Relaxed point defects in MgLa4Si3O13 (P63)

Each is one defect in a periodic cell, named by the atoms that it adds and removes. Nearby atoms may have rearranged, and its site needn't be the most stable one. Unless it was free, the lattice is the bulk crystal's, which may come from another functional.

One O vacancy (La16Mg4O51Si12, charge +2), relaxed in r2SCAN:
83
Lattice="9.5618 0 0 4.7809 8.2808 0 0 0 13.9768" pbc="T T T"
Mg 9.561 5.522 0.03
O 3.078 0.983 0.395
O 7.18 2.17 0.393
O 4.096 5.129 0.392
O 8.709 4.15 1.549
O 11.176 5.447 1.551
O 8.809 6.951 1.554
Si 3.629 0.237 1.738
Si 7.552 3.024 1.734
Si 3.173 5.025 1.735
La 10.755 2.331 1.796
La 6.203 6.096 1.8
La 11.742 8.145 1.803
O 4.937 1.11 2.191
O 3.284 3.458 2.193
O 6.142 3.723 2.183
O 2.331 0.352 2.741
O 8.1 1.844 2.739
O 3.915 6.102 2.732
La 9.563 5.524 3.629
Mg 4.783 2.76 3.654
O 10.314 3.183 3.918
O 7.165 6.039 3.916
O 11.212 7.34 3.918
O 4.779 8.277 4.819
O 5.584 1.36 5.028
O 3.171 2.772 5.024
O 5.593 4.155 5.021
La 2.241 0.136 5.287
La 8.321 1.871 5.285
Si 11.241 3.363 5.271
Si 6.855 5.146 5.269
La 3.776 6.267 5.282
Si 10.592 8.052 5.273
O 8.277 4.437 5.604
O 11.137 4.947 5.608
O 9.269 7.173 5.607
O 10.49 2.406 6.359
O 6.409 6.273 6.361
O 11.793 7.872 6.364
La 4.784 2.758 7.066
Mg 9.562 5.521 7.117
O 3.107 0.924 7.396
O 7.209 2.227 7.394
O 4.031 5.129 7.393
O 0.007 0.003 8.254
O 8.727 4.155 8.542
O 11.162 5.472 8.542
O 8.798 6.927 8.547
Si 3.746 0.236 8.741
Si 7.488 3.124 8.738
Si 3.115 4.921 8.738
La 10.586 2.028 8.756
La 6.027 6.387 8.756
La 12.085 8.152 8.756
O 5.063 1.12 9.099
O 3.226 3.34 9.101
O 6.065 3.825 9.1
O 3.857 5.874 9.849
O 2.553 0.41 9.855
O 7.937 2.005 9.85
Mg 4.784 2.761 10.544
La 9.562 5.521 10.521
O 10.293 3.108 10.93
O 7.11 6.095 10.93
O 11.287 7.359 10.932
O 3.17 2.809 12.048
O 4.777 8.275 11.972
O 5.556 1.343 12.051
O 5.624 4.14 12.05
La 2.299 0.12 12.208
La 8.31 1.932 12.203
La 3.731 6.223 12.204
Si 11.216 3.359 12.257
Si 6.865 5.171 12.258
Si 10.607 8.033 12.259
O 8.288 4.453 12.583
O 11.117 4.949 12.587
O 9.275 7.157 12.582
O 10.472 2.473 13.431
O 6.483 6.256 13.437
O 11.739 7.821 13.438
La 4.785 2.761 13.974

One O vacancy (La16Mg4O51Si12, charge +1, atomic moments summing to 0.3 μB), loosely relaxed in r2SCAN:
83
Lattice="9.5618 0 0 4.7809 8.2808 0 0 0 13.9768" pbc="T T T"
La 4.785 2.761 0.03
Mg 9.562 5.521 0.068
O 3.088 0.952 0.416
O 7.2 2.197 0.413
O 4.062 5.131 0.412
O 8.727 4.146 1.547
O 11.171 5.472 1.548
O 8.791 6.934 1.552
Si 7.511 3.089 1.75
Si 3.703 0.236 1.753
La 10.664 2.166 1.794
Si 3.136 4.959 1.75
La 6.106 6.255 1.797
La 11.935 8.153 1.799
O 5.025 1.109 2.143
O 3.238 3.379 2.148
O 6.094 3.799 2.136
O 2.472 0.389 2.829
O 7.993 1.95 2.829
O 3.878 5.957 2.823
Mg 4.782 2.76 3.623
La 9.563 5.521 3.578
O 10.316 3.16 3.909
O 7.144 6.05 3.91
O 11.231 7.353 3.91
O 4.778 8.276 4.775
O 5.567 1.358 5.039
O 3.177 2.789 5.036
O 5.604 4.141 5.033
La 2.256 0.128 5.288
La 8.322 1.891 5.285
Si 11.237 3.36 5.258
Si 6.855 5.151 5.258
La 3.762 6.255 5.283
Si 10.597 8.049 5.26
O 8.279 4.445 5.596
O 11.128 4.945 5.6
O 9.275 7.167 5.596
O 10.494 2.412 6.366
O 6.412 6.268 6.368
O 11.786 7.872 6.37
La 4.783 2.76 7.055
Mg 9.562 5.52 7.103
O 3.106 0.925 7.404
O 7.209 2.225 7.403
O 4.032 5.13 7.402
O 0.005 0.004 8.264
O 8.725 4.157 8.54
O 11.162 5.469 8.54
O 8.802 6.928 8.544
Si 3.748 0.236 8.746
Si 7.487 3.127 8.744
Si 3.114 4.919 8.743
La 10.588 2.027 8.766
La 6.024 6.387 8.767
La 12.084 8.155 8.769
O 5.067 1.121 9.099
O 3.225 3.336 9.101
O 6.063 3.828 9.099
O 2.56 0.408 9.863
O 7.934 2.012 9.86
O 3.852 5.868 9.858
La 9.563 5.52 10.532
Mg 4.784 2.761 10.563
O 10.303 3.126 10.919
O 7.122 6.078 10.921
O 11.267 7.358 10.922
O 4.78 8.277 11.797
O 5.556 1.35 12.045
O 3.178 2.805 12.041
O 5.619 4.135 12.042
La 2.279 0.119 12.235
La 8.32 1.913 12.233
La 3.743 6.244 12.231
Si 11.227 3.36 12.251
Si 6.862 5.161 12.252
Si 10.603 8.041 12.254
O 8.286 4.451 12.585
O 11.121 4.947 12.588
O 9.277 7.16 12.587
O 10.49 2.444 13.401
O 6.446 6.257 13.406
O 11.761 7.852 13.407

One La vacancy (La15Mg4O52Si12, charge -3), loosely relaxed in r2SCAN:
83
Lattice="9.5618 0 0 4.7809 8.2808 0 0 0 13.9768" pbc="T T T"
La 4.785 2.759 0.076
Mg 9.566 5.522 0.276
O 3.107 1.024 0.404
O 7.122 2.175 0.403
O 4.121 5.079 0.404
O 0.008 0.003 1.257
O 8.786 4 1.352
O 11.269 5.598 1.357
O 8.637 6.953 1.361
Si 3.709 0.228 1.722
Si 7.516 3.094 1.719
Si 3.131 4.958 1.723
La 10.536 2.089 1.818
La 6.106 6.398 1.819
La 12.06 8.079 1.82
O 5.04 1.076 2.122
O 3.206 3.383 2.131
O 6.118 3.825 2.125
O 2.527 0.408 2.84
O 7.956 1.982 2.836
O 3.87 5.9 2.838
Mg 4.783 2.767 3.631
O 10.345 2.88 3.996
O 6.886 6.17 3.996
O 11.459 7.517 3.998
O 9.554 -0.001 4.919
O 5.56 1.374 5.078
O 3.192 2.792 5.081
O 5.595 4.133 5.078
La 2.28 0.09 5.23
La 8.343 1.941 5.227
La 3.709 6.254 5.229
Si 11.221 3.359 5.27
Si 6.858 5.171 5.269
Si 10.607 8.041 5.27
O 8.221 4.411 5.658
O 11.186 4.919 5.658
O 9.267 7.24 5.655
O 10.494 2.479 6.469
O 6.464 6.24 6.47
O 11.727 7.847 6.473
Mg 9.558 5.526 6.85
La 4.783 2.765 7.029
O 3.067 0.927 7.439
O 7.231 2.192 7.44
O 4.049 5.166 7.439
O 0.005 0.008 8.361
O 8.718 4.146 8.571
O 11.176 5.469 8.572
O 8.795 6.942 8.569
Si 3.739 0.245 8.766
La 10.592 2.032 8.759
Si 7.484 3.116 8.765
Si 3.125 4.924 8.766
La 6.021 6.385 8.759
La 12.081 8.158 8.763
O 5.063 1.133 9.091
O 3.237 3.334 9.094
O 6.054 3.821 9.09
O 2.588 0.433 9.92
O 7.894 2.025 9.92
O 3.862 5.831 9.917
La 9.564 5.521 10.51
Mg 4.783 2.76 10.569
O 10.317 3.141 10.874
O 7.128 6.058 10.872
O 11.244 7.363 10.873
O 4.779 8.274 11.771
O 5.546 1.364 12.006
O 3.194 2.804 12.002
O 5.606 4.121 11.998
Si 11.244 3.358 12.204
Si 6.849 5.144 12.2
Si 10.595 8.056 12.206
La 2.251 0.122 12.3
La 8.331 1.886 12.299
La 3.758 6.263 12.296
O 8.263 4.42 12.515
O 11.153 4.943 12.526
O 9.264 7.188 12.524
O 10.517 2.409 13.318
O 6.4 6.249 13.318
O 11.779 7.893 13.321

One La vacancy (La15Mg4O52Si12, charge -2, atomic moments summing to 0.8 μB), loosely relaxed in r2SCAN:
83
Lattice="9.5618 0 0 4.7809 8.2808 0 0 0 13.9768" pbc="T T T"
La 4.783 2.761 0.064
Mg 9.567 5.524 0.285
O 3.101 1.026 0.408
O 7.125 2.167 0.408
O 4.128 5.087 0.409
O 0.006 0.003 1.319
O 8.783 3.999 1.359
O 11.275 5.595 1.368
O 8.638 6.96 1.372
Si 3.716 0.237 1.722
Si 7.508 3.097 1.718
Si 3.137 4.951 1.721
La 10.553 2.107 1.798
La 6.114 6.38 1.803
La 12.038 8.082 1.805
O 5.048 1.085 2.125
O 3.209 3.375 2.132
O 6.111 3.828 2.127
O 2.55 0.429 2.859
O 7.929 1.993 2.854
O 3.875 5.872 2.856
Mg 4.784 2.765 3.604
O 10.315 2.881 3.993
O 6.914 6.198 3.993
O 11.468 7.484 3.996
O 14.329 8.277 4.853
O 5.568 1.369 5.074
O 3.187 2.803 5.075
O 5.598 4.142 5.07
La 2.424 0.079 5.23
La 8.28 2.075 5.231
La 3.621 6.128 5.233
Si 11.201 3.326 5.27
Si 6.836 5.207 5.269
Si 10.641 8.042 5.271
O 8.192 4.451 5.697
O 11.159 4.878 5.692
O 9.305 7.243 5.683
O 10.473 2.408 6.437
O 6.417 6.297 6.439
O 11.786 7.853 6.448
Mg 9.559 5.523 6.923
La 4.784 2.763 7.067
O 3.092 0.928 7.428
O 7.219 2.207 7.431
O 4.04 5.144 7.429
O 9.565 0.008 8.332
O 8.73 4.146 8.557
O 11.167 5.468 8.559
O 8.797 6.932 8.555
Si 3.748 0.235 8.761
La 10.59 2.031 8.768
Si 7.489 3.126 8.762
Si 3.114 4.919 8.762
La 6.019 6.389 8.767
La 12.083 8.155 8.772
O 5.068 1.126 9.095
O 3.231 3.332 9.099
O 6.06 3.829 9.09
O 2.579 0.421 9.894
O 7.905 2.021 9.898
O 3.856 5.846 9.892
La 9.566 5.517 10.537
Mg 4.782 2.76 10.577
O 10.316 3.138 10.877
O 7.127 6.062 10.874
O 11.246 7.362 10.877
O 4.78 8.274 11.777
O 5.557 1.367 12.007
O 3.191 2.794 12.003
O 5.597 4.13 11.997
Si 11.244 3.357 12.208
Si 6.848 5.145 12.202
Si 10.596 8.057 12.21
La 2.262 0.128 12.29
La 8.323 1.893 12.29
La 3.759 6.252 12.289
O 8.259 4.414 12.512
O 11.158 4.943 12.53
O 9.261 7.193 12.527
O 10.508 2.406 13.316
O 6.408 6.256 13.319
O 11.782 7.886 13.323

One Mg vacancy (La16Mg3O52Si12, charge -2), loosely relaxed in r2SCAN:
83
Lattice="9.5618 0 0 4.7809 8.2808 0 0 0 13.9768" pbc="T T T"
La 4.784 2.758 0.065
O 3.089 0.936 0.468
O 7.206 2.204 0.465
O 4.049 5.137 0.464
O 0.005 0.003 1.261
La 10.545 2.103 1.749
La 6.108 6.381 1.747
La 12.036 8.082 1.745
O 8.717 3.993 1.796
O 11.305 5.542 1.797
O 8.665 7.016 1.803
Si 3.694 0.322 1.865
Si 7.437 3.036 1.862
Si 3.214 4.919 1.861
O 5.058 1.158 2.143
O 3.261 3.321 2.141
O 6.032 3.802 2.139
O 2.518 0.607 2.973
O 7.777 1.877 2.973
O 4.046 5.799 2.968
La 9.562 5.515 3.452
Mg 4.784 2.759 3.612
O 10.315 3.093 3.942
O 7.088 6.081 3.942
O 11.286 7.382 3.942
O 4.777 8.274 4.85
O 5.499 1.336 5.08
O 3.195 2.856 5.076
O 5.654 4.091 5.078
La 2.253 0.12 5.288
La 8.33 1.89 5.282
Si 11.231 3.374 5.263
Si 6.872 5.146 5.263
La 3.758 6.255 5.28
Si 10.586 8.033 5.265
O 8.298 4.445 5.592
O 11.118 4.958 5.596
O 9.267 7.147 5.594
O 10.508 2.443 6.402
O 6.437 6.238 6.405
O 11.751 7.866 6.405
La 4.782 2.759 7.055
Mg 9.562 5.519 7.072
O 3.132 0.925 7.395
O 7.195 2.241 7.396
O 4.023 5.108 7.396
O 0.005 0.002 8.186
O 8.711 4.172 8.534
O 11.155 5.448 8.535
O 8.823 6.931 8.54
Si 7.494 3.124 8.748
Si 3.111 4.925 8.749
Si 3.743 0.229 8.751
La 10.582 2.007 8.76
La 6.012 6.4 8.762
La 12.103 8.155 8.764
O 5.049 1.12 9.126
O 3.234 3.349 9.127
O 6.071 3.812 9.125
O 2.518 0.389 9.821
O 7.971 1.984 9.818
O 3.856 5.911 9.818
Mg 4.784 2.76 10.58
La 9.563 5.521 10.597
O 10.31 3.022 10.867
O 7.022 6.125 10.87
O 11.352 7.418 10.868
O 14.34 8.278 11.716
O 5.744 1.485 11.987
O 3.198 2.566 11.983
O 5.403 4.233 11.982
Si 11.305 3.288 12.137
Si 6.759 5.127 12.138
Si 10.622 8.144 12.139
O 8.107 4.254 12.203
O 11.379 4.891 12.213
O 9.194 7.409 12.207
La 2.246 0.101 12.266
La 8.346 1.893 12.264
La 3.743 6.28 12.263
O 10.54 2.494 13.35
O 6.46 6.181 13.357
O 11.686 7.871 13.354

One Si vacancy (La16Mg4O52Si11, charge -4), loosely relaxed in r2SCAN:
83
Lattice="9.5618 0 0 4.7809 8.2808 0 0 0 13.9768" pbc="T T T"
La 4.787 2.786 0.05
Mg 9.565 5.531 0.162
O 3.197 0.966 0.309
O 3.967 5.058 0.337
O 7.189 2.271 0.377
O 9.533 0.03 1.175
O 8.843 6.969 1.439
O 8.68 4.193 1.531
O 11.138 5.448 1.496
Si 3.774 0.251 1.673
Si 7.457 3.156 1.73
Si 3.083 4.923 1.717
La 10.541 1.989 1.841
La 6.087 6.421 1.911
La 12.117 8.117 1.892
O 5.068 1.14 2.098
O 3.211 3.353 2.12
O 6.031 3.846 2.067
O 2.542 0.444 2.714
O 3.827 5.943 2.749
O 7.919 2.047 2.832
Mg 4.666 2.727 3.603
La 9.381 5.454 3.764
O 7.23 6.275 3.77
O 10.324 3.106 3.886
O 11.194 7.292 3.902
O 9.592 0.108 4.474
O 3.077 2.375 4.933
O 5.08 4.06 5.03
O 5.667 1.285 5.078
Si 11.284 3.224 5.213
La 4.11 6.181 5.245
La 7.08 8.21 5.219
La 8.344 2.057 5.266
Si 10.729 7.973 5.305
O 8.629 4.31 5.627
O 11.446 4.788 5.564
O 9.429 7.107 5.772
O 10.517 2.38 6.405
O 11.949 7.826 6.379
O 6.112 6.697 6.551
La 4.786 2.842 6.855
Mg 9.54 5.402 7.049
O 3.111 0.932 7.444
O 7.218 2.19 7.472
O 4.032 5.193 7.501
O 9.48 0.11 8.558
O 8.692 4.14 8.613
O 11.133 5.399 8.565
O 8.821 6.954 8.62
La 10.622 2.048 8.733
La 5.98 6.414 8.692
La 12.036 8.176 8.739
Si 3.753 0.268 8.779
Si 7.435 3.125 8.792
Si 3.105 4.905 8.795
O 3.22 3.323 9.13
O 6.021 3.859 9.082
O 5.077 1.121 9.169
O 2.58 0.45 9.92
O 7.8 2.064 9.981
O 3.789 5.822 9.962
Mg 4.792 2.765 10.527
La 9.55 5.534 10.537
O 10.296 3.132 10.912
O 7.141 6.072 10.911
O 11.262 7.378 10.924
O 9.555 0.013 11.822
O 3.18 2.839 12.012
O 5.642 4.121 12.016
O 5.535 1.359 12.051
Si 11.23 3.374 12.237
Si 6.862 5.167 12.243
La 2.249 0.112 12.265
La 8.329 1.901 12.29
La 3.75 6.285 12.291
Si 10.591 8.055 12.254
O 9.264 7.166 12.543
O 8.287 4.463 12.59
O 11.11 4.964 12.553
O 10.509 2.459 13.384
O 6.407 6.256 13.372
O 11.739 7.873 13.406

One Si vacancy (La16Mg4O52Si11, charge -3, atomic moments summing to 0.8 μB), relaxed in r2SCAN:
83
Lattice="9.5618 0 0 4.7809 8.2808 0 0 0 13.9768" pbc="T T T"
La 4.806 2.783 0.056
Mg 9.599 5.496 0.141
O 3.194 0.957 0.331
O 3.974 5.046 0.345
O 7.226 2.22 0.392
O 0.014 0.01 1.199
O 8.899 6.949 1.426
O 8.744 4.139 1.524
O 11.172 5.44 1.528
Si 3.799 0.229 1.675
Si 7.495 3.128 1.734
Si 3.124 4.914 1.742
La 10.583 1.967 1.828
La 12.124 8.108 1.824
La 6.136 6.385 1.918
O 6.078 3.854 2.025
O 5.077 1.139 2.098
O 3.232 3.345 2.155
O 2.567 0.37 2.729
O 3.876 5.948 2.756
O 7.913 2.01 2.851
Mg 4.657 2.664 3.628
La 9.541 5.484 3.638
O 7.37 6.166 3.803
O 10.238 3.076 3.901
O 11.2 7.349 3.871
O 0.104 0.089 4.576
O 3.013 2.313 4.955
O 5.069 4.015 5.029
O 5.627 1.283 5.085
Si 11.272 3.247 5.168
La 7.172 8.116 5.242
La 8.362 1.856 5.256
O 11.521 4.828 5.311
La 4.142 6.129 5.257
Si 10.744 7.982 5.295
O 8.64 4.395 5.712
O 9.485 7.09 5.806
O 12.004 7.888 6.328
O 10.417 2.633 6.441
O 6.228 6.556 6.571
La 4.756 2.83 6.882
Mg 9.412 5.567 7.217
O 3.049 0.944 7.448
O 7.208 2.235 7.444
O 3.99 5.185 7.482
O 9.466 0.114 8.443
O 11.089 5.45 8.532
O 8.619 4.217 8.644
O 8.771 6.981 8.632
La 10.566 2.075 8.748
La 5.948 6.416 8.724
La 12.029 8.194 8.731
Si 3.704 0.297 8.789
Si 7.402 3.15 8.785
Si 3.052 4.923 8.775
O 5.041 1.14 9.15
O 3.156 3.343 9.122
O 5.973 3.842 9.101
O 2.542 0.481 9.932
O 7.821 2.064 9.937
O 3.747 5.841 9.936
Mg 4.755 2.786 10.533
La 9.525 5.554 10.576
O 10.279 3.155 10.92
O 7.12 6.089 10.932
O 11.244 7.387 10.905
O 9.528 0.002 11.803
O 5.555 1.38 12.042
O 3.178 2.864 12.013
O 5.625 4.141 12.029
Si 11.222 3.377 12.243
Si 10.582 8.07 12.236
La 2.226 0.123 12.278
La 8.318 1.904 12.271
Si 6.85 5.178 12.262
La 3.737 6.263 12.283
O 9.247 7.194 12.524
O 8.275 4.466 12.599
O 11.084 4.963 12.589
O 10.511 2.428 13.37
O 6.413 6.267 13.398
O 11.731 7.859 13.384

One interstitial O atom (La16Mg4O53Si12, charge -2), loosely relaxed in r2SCAN:
85
Lattice="9.5618 0 0 4.7809 8.2808 0 0 0 13.9768" pbc="T T T"
La 4.702 2.782 0.072
Mg 9.568 5.569 0.109
O 2.356 3.605 0.269
O 3.098 0.872 0.445
O 7.242 2.197 0.42
O 4.157 5.274 0.433
O 0.039 0.05 1.285
O 8.797 4.098 1.549
Si 3.021 4.84 1.579
O 11.133 5.651 1.566
O 8.743 6.895 1.583
La 10.723 2.099 1.708
Si 7.517 3.101 1.749
Si 3.759 0.212 1.787
La 5.945 6.391 1.771
La 12.145 8.115 1.777
O 5.098 1.082 2.081
O 6.116 3.851 2.078
O 3.352 3.441 2.399
O 3.768 5.94 2.778
O 2.628 0.441 2.948
O 7.885 2.022 2.927
La 9.564 5.514 3.534
Mg 4.817 2.786 3.596
O 7.119 6.076 3.933
O 11.231 7.364 3.936
O 10.307 3.108 3.953
O 4.764 8.235 4.804
O 5.61 4.142 5.04
O 5.526 1.352 5.058
La 3.711 6.205 5.148
O 3.155 2.804 5.162
La 2.243 0.121 5.29
La 8.333 1.873 5.271
Si 11.2 3.353 5.304
Si 6.859 5.16 5.261
Si 10.584 8.046 5.272
O 8.276 4.437 5.589
O 11.087 4.951 5.601
O 9.261 7.162 5.61
O 10.448 2.443 6.441
O 6.452 6.244 6.417
O 11.762 7.864 6.395
La 4.766 2.761 7.054
Mg 9.543 5.524 7.094
O 3.102 0.916 7.411
O 7.189 2.231 7.388
O 4.006 5.141 7.358
O 9.572 0.039 8.28
O 8.725 4.147 8.526
O 11.141 5.443 8.517
O 8.801 6.926 8.535
Si 3.749 0.228 8.748
Si 7.473 3.135 8.723
Si 3.101 4.923 8.703
La 6.013 6.42 8.786
La 12.101 8.156 8.774
La 10.576 2.071 8.888
O 5.063 1.123 9.094
O 3.23 3.344 9.07
O 6.057 3.847 9.074
O 7.931 2.03 9.841
O 3.823 5.881 9.817
O 2.567 0.396 9.871
Mg 4.737 2.751 10.614
La 9.58 5.458 10.588
O 7.142 6.031 10.877
O 11.204 7.376 10.875
O 10.357 3.159 11.019
O 14.285 8.195 11.62
O 5.539 1.367 12.025
O 3.182 2.764 12
O 5.586 4.156 12.017
La 8.315 1.874 12.245
Si 6.839 5.169 12.236
La 3.719 6.234 12.242
Si 10.579 8.059 12.231
La 2.186 0.155 12.269
Si 11.296 3.37 12.55
O 11.029 5.03 12.501
O 8.243 4.448 12.619
O 9.258 7.194 12.604
O 10.379 2.115 13.229
O 6.413 6.302 13.334
O 11.784 7.884 13.331

One interstitial O atom (La16Mg4O53Si12, charge -1, atomic moments summing to 0.9 μB), loosely relaxed in r2SCAN:
85
Lattice="9.5618 0 0 4.7809 8.2808 0 0 0 13.9768" pbc="T T T"
La 4.731 2.79 0.055
Mg 9.583 5.555 0.124
O 3.104 0.891 0.424
O 7.229 2.218 0.409
O 4.162 5.302 0.464
O 2.468 3.58 0.635
O 9.578 0.046 1.212
O 8.79 4.129 1.522
O 11.158 5.736 1.578
O 8.75 6.925 1.591
La 10.611 2.04 1.748
Si 7.515 3.13 1.734
Si 3.05 4.938 1.659
Si 3.741 0.238 1.781
La 5.978 6.405 1.77
La 12.116 8.139 1.781
O 5.062 1.13 2.111
O 6.107 3.856 2.079
O 3.328 3.522 2.517
O 3.801 5.991 2.816
O 2.576 0.448 2.915
O 7.917 2.043 2.895
La 9.573 5.538 3.541
Mg 4.875 2.753 3.619
O 10.302 3.128 3.935
O 7.13 6.075 3.927
O 11.237 7.377 3.94
O 14.327 8.274 4.767
O 5.635 4.124 5.04
O 5.555 1.359 5.068
O 3.167 2.787 5.14
La 3.731 6.241 5.194
La 2.24 0.125 5.278
La 8.327 1.899 5.268
Si 11.217 3.358 5.273
Si 6.865 5.163 5.259
Si 10.593 8.049 5.279
O 8.288 4.458 5.604
O 11.111 4.951 5.592
O 9.264 7.174 5.61
O 10.46 2.438 6.403
O 6.423 6.255 6.394
O 11.766 7.859 6.403
La 4.768 2.758 7.054
Mg 9.547 5.516 7.084
O 3.083 0.909 7.417
O 7.198 2.221 7.398
O 4.013 5.135 7.378
O 9.558 0.001 8.25
O 8.705 4.15 8.534
O 11.139 5.449 8.517
O 8.791 6.919 8.54
Si 7.468 3.121 8.739
Si 3.095 4.914 8.716
Si 3.736 0.223 8.754
La 10.581 2.018 8.771
La 6 6.385 8.771
La 12.084 8.145 8.773
O 5.055 1.113 9.092
O 3.216 3.33 9.066
O 6.044 3.824 9.088
O 3.816 5.86 9.842
O 2.559 0.394 9.881
O 7.91 2.009 9.858
La 9.543 5.499 10.546
Mg 4.747 2.743 10.578
O 10.319 3.175 10.855
O 7.125 6.032 10.879
O 11.2 7.345 10.89
O 4.744 8.2 11.682
O 5.5 1.34 12.031
O 3.163 2.792 11.985
O 5.58 4.133 12.021
Si 11.207 3.312 12.246
Si 6.848 5.134 12.223
Si 10.571 8.036 12.24
La 2.215 0.104 12.283
La 8.288 1.834 12.251
La 3.734 6.23 12.265
O 8.256 4.398 12.55
O 11.066 4.901 12.606
O 9.272 7.137 12.615
O 10.423 2.225 13.199
O 6.452 6.253 13.347
O 11.781 7.888 13.333

One interstitial La atom (La17Mg4O52Si12, charge +3), loosely relaxed in r2SCAN:
85
Lattice="9.5618 0 0 4.7809 8.2808 0 0 0 13.9768" pbc="T T T"
Mg 9.48 5.516 0.006
O 7.166 2.222 0.332
O 2.816 0.757 0.444
O 4.054 5.258 0.4
O 2.811 3.312 1.424
O 11.071 5.732 1.408
O 14.237 8.102 1.421
O 8.761 4.113 1.464
Si 2.907 4.938 1.496
Si 7.524 3.094 1.629
O 8.563 6.851 1.642
Si 3.625 0.17 1.712
La 10.407 1.89 1.69
La 11.945 8.155 1.669
O 4.99 1.062 1.824
La 5.93 6.268 1.778
O 6.131 3.725 2.247
O 7.959 1.999 2.815
O 3.636 5.245 2.945
O 2.731 0.663 3.032
La 3.935 2.809 3.419
La 9.53 5.499 3.48
O 10.752 3.177 3.815
O 11.28 7.325 3.872
Mg 6.714 2.9 4.043
O 7.12 6.108 3.99
O 5.691 1.419 4.903
O 4.834 7.845 4.857
O 8.064 3.947 5.032
O 5.536 4.226 5.058
Si 10.604 8.068 5.163
Si 6.913 5.097 5.258
La 3.541 6.007 5.272
Si 11.071 3.458 5.39
La 7.042 8.223 5.398
O 3.122 3.28 5.504
O 9.234 7.284 5.46
La 8.522 1.359 5.699
O 10.699 4.993 5.723
O 10.464 2.339 6.377
O 11.693 7.852 6.371
O 6.958 5.983 6.601
La 4.806 2.833 7.207
Mg 9.559 5.675 7.264
O 3.17 0.951 7.391
O 7.173 2.249 7.417
O 4.089 5.221 7.445
O 9.495 0.128 7.964
O 8.774 4.17 8.472
O 11.19 5.525 8.557
O 8.892 7.001 8.609
Si 7.516 3.178 8.73
Si 3.766 0.288 8.769
La 10.602 2.063 8.816
Si 3.134 4.987 8.766
La 6.01 6.452 8.794
La 12.042 8.163 8.822
O 3.252 3.408 9.134
O 6.109 3.897 9.11
O 5.056 1.197 9.159
O 2.511 0.408 9.815
O 7.965 2.041 9.816
O 3.863 5.974 9.846
Mg 4.766 2.782 10.549
La 9.548 5.518 10.571
O 10.279 3.174 10.892
O 7.099 6.08 10.899
O 11.188 7.334 10.891
O 14.312 8.273 11.59
O 5.481 1.338 11.991
O 3.118 2.74 12.019
O 5.568 4.119 11.99
La 2.203 0.087 12.218
La 8.292 1.89 12.163
Si 6.814 5.145 12.218
La 3.73 6.288 12.214
Si 10.566 8.041 12.228
Si 11.178 3.329 12.254
O 8.238 4.44 12.554
O 11.109 4.904 12.638
O 9.272 7.161 12.656
O 10.396 2.339 13.303
O 11.814 7.938 13.281
O 6.376 6.231 13.363
La 4.705 2.71 13.828

One interstitial La atom (La17Mg4O52Si12, charge +2, atomic moments summing to 0.6 μB), loosely relaxed in r2SCAN:
85
Lattice="9.5618 0 0 4.7809 8.2808 0 0 0 13.9768" pbc="T T T"
Mg 9.496 5.512 0.003
O 7.169 2.207 0.318
O 2.917 0.796 0.357
O 4.058 5.22 0.419
O 14.221 8.1 1.34
O 8.828 4.067 1.436
O 11.095 5.721 1.419
O 2.794 3.293 1.464
Si 2.925 4.913 1.54
Si 7.556 3.092 1.6
O 8.566 6.808 1.555
Si 3.616 0.128 1.652
La 10.409 1.876 1.672
La 11.943 8.144 1.677
La 5.906 6.278 1.833
O 4.973 1.012 1.878
O 6.178 3.764 2.187
O 7.959 1.99 2.792
O 2.592 0.507 2.896
O 3.649 5.262 2.97
La 3.819 2.658 3.549
La 9.526 5.494 3.458
O 10.784 3.146 3.854
O 11.247 7.308 3.87
Mg 6.65 2.927 3.962
O 7.152 6.089 4.023
O 4.795 7.886 4.766
O 5.78 1.431 4.892
O 8.069 3.876 4.952
O 5.554 4.24 5.086
Si 10.611 8.084 5.165
Si 6.963 5.05 5.275
La 3.54 6.03 5.279
Si 11.05 3.507 5.432
La 7.034 8.243 5.379
O 9.237 7.337 5.5
La 8.522 1.401 5.641
O 3.098 3.571 5.597
O 10.55 5.017 5.707
O 10.469 2.355 6.395
O 11.722 7.872 6.357
O 7.146 5.849 6.66
La 4.797 2.833 7.175
Mg 9.419 5.713 7.233
O 3.138 0.974 7.43
O 7.185 2.254 7.409
O 4.146 5.277 7.483
O 9.522 0.104 8
O 8.771 4.165 8.507
O 11.203 5.56 8.528
O 8.871 7.021 8.644
Si 7.511 3.167 8.734
Si 3.757 0.312 8.793
La 10.599 2.065 8.805
Si 3.144 5.015 8.767
La 6.027 6.44 8.786
La 12.056 8.159 8.805
O 3.25 3.428 9.109
O 6.103 3.881 9.121
O 5.059 1.21 9.16
O 7.961 2.025 9.818
O 2.518 0.442 9.855
O 3.866 5.966 9.885
Mg 4.767 2.796 10.565
La 9.552 5.515 10.559
O 10.284 3.176 10.885
O 7.09 6.077 10.907
O 11.194 7.345 10.882
O 14.294 8.267 11.624
O 5.481 1.343 12.001
O 3.133 2.78 12.016
O 5.575 4.119 12.01
La 2.192 0.079 12.215
La 8.289 1.887 12.159
Si 11.182 3.329 12.247
Si 6.813 5.15 12.236
La 3.73 6.283 12.247
Si 10.562 8.045 12.218
O 8.24 4.443 12.559
O 11.096 4.903 12.638
O 9.268 7.148 12.616
O 10.41 2.322 13.287
O 11.787 7.92 13.293
O 6.373 6.233 13.383
La 4.699 2.711 13.875
